Relaxed structures from a DFT study of Al at the Σ5 (001) twist grain boundary in fcc Cu

They can include metastable forms and reference structures, such as a clean host or a free molecule. Learned potentials proposed many of the starting structures, and made any amorphous part.

A periodic cell (AlCu149), relaxed in r2SCAN with the first 20 atoms held:
150
Lattice="5.6536 5.6536 0 -5.6536 5.6536 0 -2.8221 -0.5261 27.4167" pbc="T T T"
Cu 0.778 2.521 0.184
Cu -0.217 4.824 0.183
Cu -3.695 6.005 0.18
Cu 1.959 6.004 0.18
Cu -1.391 6.999 0.187
Cu 4.263 6.999 0.187
Cu 0.778 8.175 0.184
Cu -0.217 10.479 0.183
Cu -1.39 2.632 25.441
Cu -3.695 3.625 25.447
Cu -5.87 4.803 25.442
Cu -0.216 4.804 25.442
Cu -4.876 7.107 25.445
Cu 0.778 7.106 25.445
Cu -1.39 8.286 25.441
Cu -3.695 9.279 25.447
Cu -2.543 0.307 25.665
Cu -2.543 5.96 25.665
Cu -5.37 3.142 27.379
Cu 0.284 3.142 27.379
Cu -0.875 3.119 1.92
Cu -4.217 4.23 1.917
Cu 1.437 4.229 1.918
Cu -1.99 5.346 1.919
Cu 3.664 5.346 1.919
Cu -3.102 7.656 1.92
Cu 2.552 7.656 1.92
Cu -0.875 8.772 1.92
Cu 0.283 0.847 1.982
Cu 0.283 6.501 1.982
Cu -1.422 1.414 3.722
Cu 0.846 2.553 3.721
Cu -2.546 3.676 3.731
Cu 3.107 3.675 3.732
Cu -0.285 4.798 3.72
Cu -3.669 5.936 3.722
Cu 1.985 5.936 3.722
Cu -1.423 7.068 3.721
Cu 0.846 8.207 3.721
Cu -0.285 10.452 3.72
Cu 0.279 0.849 5.503
Cu -0.849 3.111 5.513
Cu -4.244 4.245 5.513
Cu 1.409 4.245 5.513
Cu -1.979 5.371 5.513
Cu 3.675 5.371 5.514
Cu 0.278 6.502 5.503
Cu -3.114 7.634 5.512
Cu 2.54 7.635 5.512
Cu -0.85 8.764 5.513
Cu -1.416 1.414 7.296
Cu 0.844 2.548 7.296
Cu -2.546 3.678 7.298
Cu -0.285 4.81 7.31
Cu -3.68 5.94 7.296
Cu 1.973 5.941 7.296
Cu -1.417 7.067 7.296
Cu 0.843 8.201 7.297
Cu -2.547 9.332 7.299
Cu -0.285 10.463 7.307
Cu -0.852 3.104 9.089
Cu -4.238 4.242 9.088
Cu 1.417 4.244 9.089
Cu -1.992 5.376 9.089
Cu 3.663 5.378 9.087
Cu -5.372 6.513 9.088
Cu 0.279 6.514 9.09
Cu -3.114 7.636 9.078
Cu 2.54 7.636 9.078
Cu -0.855 8.759 9.088
Cu -5.943 4.811 10.825
Cu -0.289 4.811 10.827
Cu -1.439 1.428 10.892
Cu 0.871 2.538 10.889
Cu -2.561 3.653 10.888
Cu -3.671 5.963 10.892
Cu 1.985 5.968 10.889
Cu -1.446 7.084 10.89
Cu 0.864 8.193 10.891
Cu -2.558 9.313 10.889
Cu -0.784 3.133 12.629
Cu -4.274 4.309 12.627
Cu 1.391 4.314 12.627
Cu -1.972 5.307 12.632
Cu 3.694 5.312 12.631
Cu -5.44 6.483 12.631
Cu 0.209 6.492 12.631
Cu -0.79 8.795 12.629
Cu -3.113 1.988 12.848
Cu -3.114 7.643 12.849
Cu -5.937 4.822 14.576
Al -0.284 4.822 14.601
Cu -1.453 2.474 14.797
Cu -3.599 3.69 14.793
Cu 2.067 3.655 14.794
Cu -2.628 5.997 14.798
Cu 3.037 5.962 14.796
Cu -4.799 7.157 14.793
Cu 0.886 7.175 14.793
Cu -1.421 8.146 14.798
Cu -0.845 0.836 16.54
Cu 0.271 3.141 16.546
Cu -1.964 4.272 16.547
Cu -4.27 5.389 16.539
Cu 1.399 5.378 16.546
Cu -0.834 6.508 16.548
Cu 0.283 8.814 16.539
Cu -1.949 9.914 16.541
Cu -3.11 1.998 16.605
Cu -3.11 7.652 16.606
Cu -1.408 2.564 18.343
Cu -3.678 3.705 18.344
Cu 1.978 3.697 18.344
Cu 3.113 5.944 18.342
Cu -2.544 5.951 18.343
Cu -4.818 7.084 18.343
Cu 0.843 7.088 18.344
Cu -1.401 8.222 18.343
Cu -5.935 4.824 18.354
Cu -0.281 4.824 18.355
Cu -0.85 0.869 20.132
Cu -3.11 1.998 20.119
Cu -5.368 3.129 20.141
Cu 0.284 3.128 20.139
Cu -1.978 4.259 20.129
Cu -4.24 5.391 20.132
Cu 1.415 5.39 20.128
Cu -0.848 6.524 20.129
Cu -3.11 7.652 20.119
Cu -1.977 9.911 20.131
Cu -2.546 0.303 21.906
Cu -1.422 2.563 21.915
Cu -3.665 3.694 21.916
Cu -5.936 4.833 21.917
Cu -0.282 4.833 21.915
Cu -2.545 5.957 21.905
Cu -4.803 7.08 21.916
Cu 0.85 7.08 21.915
Cu -1.422 8.215 21.916
Cu -3.666 9.347 21.915
Cu -5.37 3.128 23.65
Cu 0.284 3.129 23.65
Cu -3.1 1.974 23.713
Cu -1.988 4.285 23.712
Cu -4.214 5.4 23.713
Cu 1.439 5.4 23.713
Cu -6.526 6.512 23.711
Cu -0.872 6.512 23.711
Cu -3.1 7.627 23.713
Cu -1.989 9.938 23.712

A periodic cell (AlCu149), relaxed in r2SCAN with the first 20 atoms held:
150
Lattice="5.6536 5.6536 0 -5.6536 5.6536 0 -2.8221 -0.5261 27.4167" pbc="T T T"
Cu 0.778 2.521 0.184
Cu -0.217 4.824 0.183
Cu -3.695 6.005 0.18
Cu 1.959 6.004 0.18
Cu -1.391 6.999 0.187
Cu 4.263 6.999 0.187
Cu 0.778 8.175 0.184
Cu -0.217 10.479 0.183
Cu -1.39 2.632 25.441
Cu -3.695 3.625 25.447
Cu -5.87 4.803 25.442
Cu -0.216 4.804 25.442
Cu -4.876 7.107 25.445
Cu 0.778 7.106 25.445
Cu -1.39 8.286 25.441
Cu -3.695 9.279 25.447
Cu -2.543 0.307 25.665
Cu -2.543 5.96 25.665
Cu -5.37 3.142 27.379
Cu 0.284 3.142 27.379
Cu -0.875 3.118 1.92
Cu -4.216 4.23 1.918
Cu 1.437 4.229 1.918
Cu -1.99 5.346 1.919
Cu 3.664 5.346 1.919
Cu -3.101 7.656 1.92
Cu 2.552 7.655 1.921
Cu -0.875 8.772 1.921
Cu 0.283 0.847 1.982
Cu 0.283 6.5 1.982
Cu -1.422 1.413 3.722
Cu 0.847 2.552 3.722
Cu -2.546 3.675 3.732
Cu 3.107 3.675 3.732
Cu -0.285 4.797 3.721
Cu -3.668 5.936 3.723
Cu 1.985 5.935 3.723
Cu -1.422 7.068 3.723
Cu 0.847 8.206 3.722
Cu -0.285 10.451 3.721
Cu 0.279 0.847 5.505
Cu -0.849 3.11 5.514
Cu -4.243 4.244 5.515
Cu 1.41 4.243 5.515
Cu -1.978 5.37 5.515
Cu 3.675 5.369 5.515
Cu 0.279 6.501 5.504
Cu -3.113 7.634 5.515
Cu 2.541 7.633 5.513
Cu -0.849 8.764 5.516
Cu -1.416 1.41 7.297
Cu 0.842 2.545 7.299
Cu -2.544 3.676 7.299
Cu -0.284 4.808 7.309
Cu -3.679 5.938 7.299
Cu 1.972 5.939 7.297
Cu -1.414 7.067 7.299
Cu 0.845 8.201 7.297
Cu -2.547 9.331 7.301
Cu -0.284 10.462 7.31
Cu -0.855 3.099 9.091
Cu -4.231 4.24 9.09
Cu 1.413 4.243 9.09
Cu -1.986 5.374 9.09
Cu 3.658 5.376 9.091
Cu -5.375 6.508 9.091
Cu 0.282 6.516 9.091
Cu -3.113 7.635 9.078
Cu 2.541 7.634 9.078
Cu -0.85 8.761 9.091
Cu -5.941 4.809 10.832
Cu -0.288 4.809 10.831
Cu -1.45 1.418 10.899
Cu 0.858 2.535 10.89
Cu -2.549 3.649 10.896
Cu -3.666 5.955 10.891
Cu 1.976 5.969 10.897
Cu -1.431 7.083 10.892
Cu 0.877 8.199 10.896
Cu -2.56 9.317 10.891
Cu -0.779 3.121 12.644
Cu -4.252 4.32 12.642
Cu 1.367 4.331 12.641
Cu -1.944 5.287 12.646
Cu 3.675 5.298 12.648
Cu -5.465 6.468 12.644
Cu 0.207 6.499 12.644
Cu -0.759 8.806 12.644
Al -3.112 7.64 12.843
Cu -3.113 1.988 12.866
Cu -5.939 4.822 14.591
Cu -0.285 4.822 14.591
Cu -1.442 2.503 14.811
Cu -3.614 3.669 14.809
Cu 2.046 3.681 14.808
Cu -2.613 5.971 14.81
Cu 3.048 5.983 14.809
Cu 0.87 7.149 14.806
Cu -4.793 7.155 14.806
Cu -1.433 8.15 14.812
Cu -0.84 0.848 16.545
Cu 0.271 3.155 16.546
Cu -1.959 4.268 16.546
Cu -4.269 5.379 16.546
Cu 1.39 5.382 16.543
Cu -0.839 6.495 16.547
Cu 0.273 8.803 16.544
Cu -1.954 9.925 16.548
Cu -3.112 1.998 16.609
Cu -3.112 7.652 16.608
Cu -1.407 2.567 18.344
Cu -3.679 3.701 18.344
Cu 1.976 3.702 18.342
Cu -2.545 5.947 18.34
Cu 3.11 5.949 18.342
Cu -4.816 7.087 18.342
Cu 0.838 7.085 18.344
Cu -1.405 8.219 18.341
Cu -5.937 4.825 18.353
Cu -0.283 4.825 18.353
Cu -0.85 0.87 20.129
Cu -3.112 1.998 20.119
Cu -5.371 3.129 20.139
Cu 0.284 3.13 20.139
Cu -1.978 4.259 20.128
Cu -4.241 5.391 20.129
Cu 1.413 5.39 20.129
Cu -0.851 6.522 20.129
Cu -3.112 7.652 20.117
Cu -1.978 9.912 20.128
Cu -2.546 0.303 21.904
Cu -1.423 2.562 21.915
Cu -3.666 3.694 21.914
Cu -5.937 4.833 21.915
Cu -0.283 4.833 21.916
Cu -2.546 5.957 21.904
Cu -4.804 7.08 21.914
Cu 0.849 7.08 21.914
Cu -1.423 8.216 21.915
Cu -3.666 9.347 21.914
Cu -5.37 3.129 23.649
Cu 0.284 3.129 23.65
Cu -3.101 1.974 23.712
Cu -1.989 4.285 23.711
Cu -4.215 5.4 23.713
Cu 1.439 5.4 23.713
Cu -6.526 6.512 23.71
Cu -0.873 6.512 23.71
Cu -3.101 7.627 23.713
Cu -1.989 9.938 23.712

A periodic cell (AlCu149), relaxed in r2SCAN with the first 20 atoms held:
150
Lattice="5.6536 5.6536 0 -5.6536 5.6536 0 -2.8221 -0.5261 27.4167" pbc="T T T"
Cu 0.778 2.521 0.184
Cu -0.217 4.824 0.183
Cu -3.695 6.005 0.18
Cu 1.959 6.004 0.18
Cu -1.391 6.999 0.187
Cu 4.263 6.999 0.187
Cu 0.778 8.175 0.184
Cu -0.217 10.479 0.183
Cu -1.39 2.632 25.441
Cu -3.695 3.625 25.447
Cu -5.87 4.803 25.442
Cu -0.216 4.804 25.442
Cu -4.876 7.107 25.445
Cu 0.778 7.106 25.445
Cu -1.39 8.286 25.441
Cu -3.695 9.279 25.447
Cu -2.543 0.307 25.665
Cu -2.543 5.96 25.665
Cu -5.37 3.142 27.379
Cu 0.284 3.142 27.379
Cu -0.875 3.113 1.92
Cu -4.217 4.223 1.918
Cu 1.437 4.224 1.917
Cu -1.991 5.339 1.918
Cu 3.663 5.34 1.918
Cu -3.102 7.649 1.921
Cu 2.551 7.649 1.921
Cu -0.875 8.766 1.92
Cu 0.283 0.841 1.982
Cu 0.283 6.494 1.982
Cu -1.423 1.401 3.721
Cu 0.845 2.541 3.721
Cu -2.547 3.663 3.732
Cu 3.107 3.663 3.731
Cu -0.286 4.786 3.72
Cu -3.67 5.923 3.722
Cu 1.984 5.923 3.722
Cu -1.423 7.055 3.722
Cu 0.846 8.194 3.721
Cu -0.286 10.44 3.72
Cu 0.277 0.83 5.504
Cu -0.851 3.092 5.514
Cu -4.245 4.227 5.514
Cu 1.408 4.226 5.514
Cu -1.98 5.352 5.514
Cu 3.674 5.352 5.514
Cu 0.278 6.484 5.502
Cu -3.115 7.616 5.512
Cu 2.539 7.617 5.511
Cu -0.851 8.747 5.513
Cu -1.419 1.389 7.297
Cu 0.841 2.522 7.3
Cu -2.548 3.654 7.299
Cu -0.286 4.785 7.307
Cu -3.682 5.917 7.298
Cu 1.97 5.917 7.295
Cu -1.417 7.043 7.295
Cu 0.842 8.177 7.296
Cu -2.549 9.307 7.299
Cu -0.287 10.438 7.309
Cu -0.858 3.074 9.089
Cu -4.237 4.213 9.09
Cu 1.413 4.216 9.089
Cu -1.988 5.348 9.086
Cu 3.656 5.347 9.089
Cu -5.378 6.481 9.093
Cu 0.278 6.484 9.091
Cu -3.112 7.606 9.079
Cu 2.536 7.606 9.078
Cu -0.855 8.727 9.087
Cu -5.953 4.771 10.824
Cu -0.294 4.776 10.832
Cu -1.457 1.389 10.892
Cu 0.865 2.503 10.878
Cu -2.554 3.621 10.891
Cu -3.659 5.926 10.885
Cu 1.976 5.933 10.898
Cu -1.439 7.048 10.899
Cu 0.867 8.16 10.889
Cu -2.562 9.277 10.889
Cu -0.776 3.077 12.638
Cu -4.27 4.274 12.617
Cu 1.369 4.268 12.617
Cu -1.958 5.252 12.647
Cu -5.441 6.43 12.596
Cu 0.21 6.455 12.641
Cu -0.78 8.763 12.633
Cu 3.665 5.263 12.651
Cu -3.099 7.612 12.84
Cu -3.119 1.977 12.856
Cu -5.952 4.825 14.575
Cu -0.263 4.83 14.58
Al -4.805 7.216 14.748
Cu -1.478 2.565 14.822
Cu -3.633 3.703 14.803
Cu 2.107 3.738 14.785
Cu -2.585 5.985 14.802
Cu 3.063 6.029 14.804
Cu 0.869 7.172 14.79
Cu -1.426 8.159 14.805
Cu -0.843 0.882 16.545
Cu 0.278 3.195 16.534
Cu -4.272 5.406 16.535
Cu 1.405 5.41 16.538
Cu -0.827 6.511 16.544
Cu 0.27 8.821 16.544
Cu -3.123 2.027 16.613
Cu -1.967 4.299 16.556
Cu -3.105 7.678 16.592
Cu -1.941 9.953 16.551
Cu -2.541 0.319 18.346
Cu -1.406 2.593 18.343
Cu -3.683 3.723 18.348
Cu 1.982 3.723 18.339
Cu -2.544 5.971 18.34
Cu -4.813 7.111 18.342
Cu 0.839 7.104 18.349
Cu -1.403 8.236 18.342
Cu -5.934 4.847 18.354
Cu -0.277 4.847 18.355
Cu -0.849 0.888 20.128
Cu -3.11 2.015 20.122
Cu -5.371 3.144 20.141
Cu 0.286 3.147 20.138
Cu -1.978 4.276 20.128
Cu -4.24 5.408 20.129
Cu 1.416 5.406 20.131
Cu -0.85 6.538 20.133
Cu -3.11 7.669 20.119
Cu -1.976 9.928 20.129
Cu -2.544 0.314 21.906
Cu -1.421 2.575 21.915
Cu -3.665 3.706 21.916
Cu -5.936 4.844 21.916
Cu -0.282 4.843 21.917
Cu -2.546 5.968 21.906
Cu -4.804 7.092 21.915
Cu 0.85 7.091 21.915
Cu -1.422 8.227 21.917
Cu -3.665 9.359 21.915
Cu -5.369 3.135 23.65
Cu -3.1 1.98 23.712
Cu 0.284 3.135 23.65
Cu -1.989 4.291 23.713
Cu -4.215 5.406 23.714
Cu 1.439 5.405 23.713
Cu -6.525 6.518 23.71
Cu -0.872 6.517 23.71
Cu -3.101 7.633 23.713
Cu -1.989 9.944 23.713

A periodic cell (AlCu149), relaxed in r2SCAN with the first 20 atoms held:
150
Lattice="5.6536 5.6536 0 -5.6536 5.6536 0 -2.8221 -0.5261 27.4167" pbc="T T T"
Cu 0.778 2.521 0.184
Cu -0.217 4.824 0.183
Cu -3.695 6.005 0.18
Cu 1.959 6.004 0.18
Cu -1.391 6.999 0.187
Cu 4.263 6.999 0.187
Cu 0.778 8.175 0.184
Cu -0.217 10.479 0.183
Cu -1.39 2.632 25.441
Cu -3.695 3.625 25.447
Cu -5.87 4.803 25.442
Cu -0.216 4.804 25.442
Cu -4.876 7.107 25.445
Cu 0.778 7.106 25.445
Cu -1.39 8.286 25.441
Cu -3.695 9.279 25.447
Cu -2.543 0.307 25.665
Cu -2.543 5.96 25.665
Cu -5.37 3.142 27.379
Cu 0.284 3.142 27.379
Cu -0.881 3.119 1.919
Cu -4.223 4.23 1.919
Cu 1.431 4.23 1.918
Cu -1.996 5.346 1.919
Cu 3.658 5.347 1.918
Cu -3.108 7.656 1.92
Cu 2.546 7.656 1.92
Cu -0.881 8.773 1.919
Cu 0.277 0.848 1.982
Cu 0.277 6.501 1.982
Cu -1.434 1.415 3.721
Cu 0.834 2.554 3.721
Cu -2.558 3.676 3.731
Cu 3.095 3.676 3.731
Cu -0.297 4.799 3.72
Cu -3.681 5.937 3.722
Cu 1.973 5.937 3.722
Cu -1.434 7.069 3.721
Cu 0.834 8.207 3.721
Cu -0.298 10.452 3.721
Cu 0.261 0.85 5.503
Cu -0.867 3.112 5.514
Cu -4.261 4.246 5.513
Cu 1.392 4.246 5.514
Cu -1.996 5.372 5.513
Cu 3.656 5.372 5.515
Cu 0.261 6.503 5.503
Cu -3.131 7.636 5.512
Cu 2.523 7.635 5.511
Cu -0.868 8.766 5.514
Cu -1.439 1.415 7.297
Cu 0.821 2.549 7.298
Cu -2.569 3.679 7.298
Cu -0.308 4.811 7.309
Cu -3.703 5.941 7.295
Cu 1.949 5.942 7.297
Cu -1.439 7.069 7.296
Cu 0.821 8.203 7.295
Cu -2.57 9.333 7.302
Cu -0.308 10.463 7.307
Cu -0.883 3.105 9.09
Cu -4.265 4.245 9.09
Cu 1.384 4.246 9.092
Cu -2.021 5.379 9.086
Cu 3.633 5.38 9.089
Cu -5.401 6.511 9.087
Cu 0.251 6.52 9.089
Cu -3.142 7.635 9.079
Cu 2.511 7.64 9.078
Cu -0.879 8.762 9.089
Cu -5.975 4.816 10.831
Cu -0.328 4.822 10.824
Cu -1.478 1.424 10.893
Cu 0.83 2.529 10.884
Cu -2.591 3.657 10.889
Cu -3.702 5.963 10.899
Cu 1.945 5.978 10.891
Cu -1.473 7.085 10.891
Cu 0.837 8.2 10.896
Cu -2.593 9.312 10.877
Cu -0.824 3.139 12.619
Cu -4.298 4.314 12.637
Cu 1.331 4.31 12.593
Cu -1.991 5.305 12.635
Cu 3.631 5.298 12.64
Cu -5.498 6.479 12.644
Cu -0.827 8.806 12.619
Cu 0.167 6.51 12.65
Cu -3.142 7.63 12.839
Cu -3.124 1.993 12.855
Cu -5.931 4.799 14.579
Cu -0.28 4.835 14.576
Cu -1.408 2.521 14.806
Cu -3.589 3.671 14.792
Al 2.11 3.689 14.75
Cu -2.601 5.966 14.804
Cu 3.109 6.019 14.819
Cu -4.779 7.125 14.799
Cu 0.918 7.134 14.802
Cu -1.374 8.088 14.789
Cu 0.298 3.157 16.535
Cu -1.94 4.272 16.545
Cu -4.252 5.367 16.543
Cu 1.426 5.384 16.544
Cu 0.301 8.789 16.539
Cu -1.914 9.917 16.535
Cu -0.809 0.854 16.555
Cu -3.083 2.01 16.612
Cu -0.808 6.481 16.551
Cu -3.086 7.645 16.592
Cu -2.517 0.294 18.341
Cu -1.384 2.571 18.348
Cu -3.66 3.7 18.349
Cu 2.001 3.698 18.342
Cu -2.527 5.945 18.341
Cu -4.792 7.085 18.341
Cu 0.863 7.083 18.347
Cu -1.384 8.213 18.339
Cu -5.914 4.818 18.355
Cu -0.259 4.821 18.354
Cu -0.832 0.869 20.129
Cu -3.094 1.996 20.122
Cu -5.354 3.125 20.142
Cu 0.302 3.128 20.14
Cu -1.962 4.259 20.131
Cu -4.225 5.389 20.133
Cu 1.432 5.388 20.128
Cu -0.834 6.521 20.129
Cu -3.094 7.649 20.119
Cu -1.96 9.909 20.128
Cu -2.534 0.301 21.905
Cu -1.411 2.562 21.916
Cu -3.655 3.692 21.916
Cu -5.926 4.832 21.917
Cu -0.27 4.832 21.916
Cu -2.535 5.956 21.907
Cu -4.793 7.079 21.916
Cu 0.861 7.077 21.916
Cu -1.412 8.214 21.915
Cu -3.654 9.346 21.915
Cu -5.364 3.128 23.649
Cu -3.095 1.973 23.713
Cu 0.29 3.129 23.65
Cu -1.983 4.284 23.711
Cu -4.209 5.399 23.714
Cu 1.445 5.399 23.714
Cu -6.52 6.512 23.71
Cu -0.867 6.511 23.71
Cu -3.095 7.627 23.714
Cu -1.983 9.938 23.712

A periodic cell (AlCu149), relaxed in r2SCAN with the first 20 atoms held:
150
Lattice="5.6536 5.6536 0 -5.6536 5.6536 0 -2.8221 -0.5261 27.4167" pbc="T T T"
Cu 0.778 2.521 0.184
Cu -0.217 4.824 0.183
Cu -3.695 6.005 0.18
Cu 1.959 6.004 0.18
Cu -1.391 6.999 0.187
Cu 4.263 6.999 0.187
Cu 0.778 8.175 0.184
Cu -0.217 10.479 0.183
Cu -1.39 2.632 25.441
Cu -3.695 3.625 25.447
Cu -5.87 4.803 25.442
Cu -0.216 4.804 25.442
Cu -4.876 7.107 25.445
Cu 0.778 7.106 25.445
Cu -1.39 8.286 25.441
Cu -3.695 9.279 25.447
Cu -2.543 0.307 25.665
Cu -2.543 5.96 25.665
Cu -5.37 3.142 27.379
Cu 0.284 3.142 27.379
Cu -0.876 3.117 1.919
Cu -4.217 4.228 1.917
Cu 1.436 4.229 1.917
Cu -1.991 5.344 1.918
Cu 3.663 5.345 1.918
Cu -3.102 7.654 1.92
Cu 2.551 7.654 1.92
Cu -0.875 8.771 1.919
Cu 0.282 0.846 1.981
Cu 0.283 6.499 1.981
Cu -1.424 1.411 3.72
Cu 0.845 2.55 3.72
Cu -2.547 3.672 3.731
Cu 3.106 3.673 3.73
Cu -0.287 4.795 3.719
Cu -3.67 5.933 3.721
Cu 1.983 5.933 3.721
Cu -1.423 7.065 3.72
Cu 0.845 8.204 3.72
Cu -0.286 10.449 3.719
Cu 0.277 0.844 5.501
Cu -0.852 3.106 5.512
Cu -4.245 4.24 5.512
Cu 1.408 4.24 5.511
Cu -1.981 5.366 5.512
Cu 3.673 5.367 5.512
Cu 0.277 6.498 5.502
Cu -3.115 7.63 5.509
Cu 2.538 7.63 5.51
Cu -0.851 8.76 5.512
Cu -1.419 1.407 7.294
Cu 0.842 2.541 7.295
Cu -2.549 3.672 7.298
Cu -0.287 4.803 7.306
Cu -3.683 5.935 7.294
Cu 1.97 5.934 7.294
Cu -1.419 7.062 7.295
Cu 0.841 8.195 7.295
Cu -2.549 9.325 7.296
Cu -0.287 10.457 7.306
Cu -0.855 3.097 9.086
Cu -4.241 4.238 9.087
Cu 1.414 4.236 9.086
Cu -1.994 5.37 9.086
Cu 3.659 5.369 9.086
Cu -5.377 6.506 9.088
Cu 0.276 6.506 9.087
Cu -3.116 7.629 9.078
Cu 2.537 7.628 9.076
Cu -0.856 8.752 9.087
Cu -5.948 4.804 10.826
Cu -0.292 4.802 10.823
Cu -1.448 1.418 10.889
Cu 0.865 2.531 10.888
Cu -2.561 3.646 10.884
Cu -3.673 5.959 10.89
Cu 1.979 5.956 10.889
Cu -1.446 7.074 10.892
Cu 0.864 8.184 10.884
Cu -2.561 9.302 10.888
Cu -0.788 3.126 12.623
Cu -4.273 4.303 12.614
Cu 1.378 4.301 12.621
Cu -1.968 5.291 12.626
Cu 3.679 5.297 12.633
Cu -5.448 6.478 12.625
Cu 0.204 6.476 12.627
Cu -0.783 8.783 12.625
Cu -3.119 1.981 12.841
Cu -3.108 7.639 12.847
Cu -5.948 4.826 14.556
Cu -0.277 4.816 14.564
Cu -1.435 2.504 14.788
Cu -3.601 3.668 14.772
Cu 2.069 3.696 14.78
Cu -2.59 5.99 14.78
Cu 3.044 5.996 14.788
Cu -4.781 7.186 14.768
Cu 0.863 7.151 14.78
Cu -1.431 8.159 14.791
Cu -0.847 0.869 16.531
Cu 0.285 3.165 16.526
Cu -1.945 4.263 16.528
Al -4.268 5.389 16.515
Cu 1.395 5.387 16.528
Cu -0.832 6.493 16.53
Cu 0.265 8.794 16.53
Cu -1.951 9.94 16.532
Cu -3.118 2.003 16.593
Cu -3.097 7.673 16.59
Cu -2.545 0.306 18.339
Cu -1.404 2.574 18.339
Cu -3.679 3.696 18.346
Cu 1.985 3.713 18.339
Cu -0.276 4.824 18.347
Cu -2.533 5.953 18.341
Cu -4.811 7.103 18.343
Cu 0.836 7.084 18.341
Cu -1.403 8.224 18.341
Cu -5.941 4.831 18.353
Cu -0.851 0.878 20.129
Cu -3.112 1.999 20.123
Cu -5.372 3.13 20.141
Cu 0.288 3.135 20.142
Cu -1.974 4.26 20.128
Cu -4.239 5.395 20.131
Cu 1.415 5.394 20.131
Cu -0.846 6.524 20.133
Cu -3.106 7.659 20.119
Cu -1.978 9.919 20.133
Cu -2.545 0.306 21.908
Cu -1.421 2.565 21.917
Cu -3.665 3.696 21.915
Cu -5.936 4.837 21.915
Cu -0.281 4.835 21.919
Cu -2.544 5.959 21.905
Cu -4.802 7.083 21.914
Cu 0.85 7.082 21.919
Cu -1.421 8.219 21.918
Cu -3.665 9.35 21.918
Cu -5.369 3.132 23.65
Cu -3.1 1.975 23.715
Cu 0.284 3.13 23.651
Cu -1.989 4.286 23.712
Cu -4.214 5.401 23.713
Cu 1.439 5.401 23.714
Cu -6.525 6.513 23.71
Cu -0.872 6.513 23.712
Cu -3.1 7.628 23.713
Cu -1.988 9.94 23.713
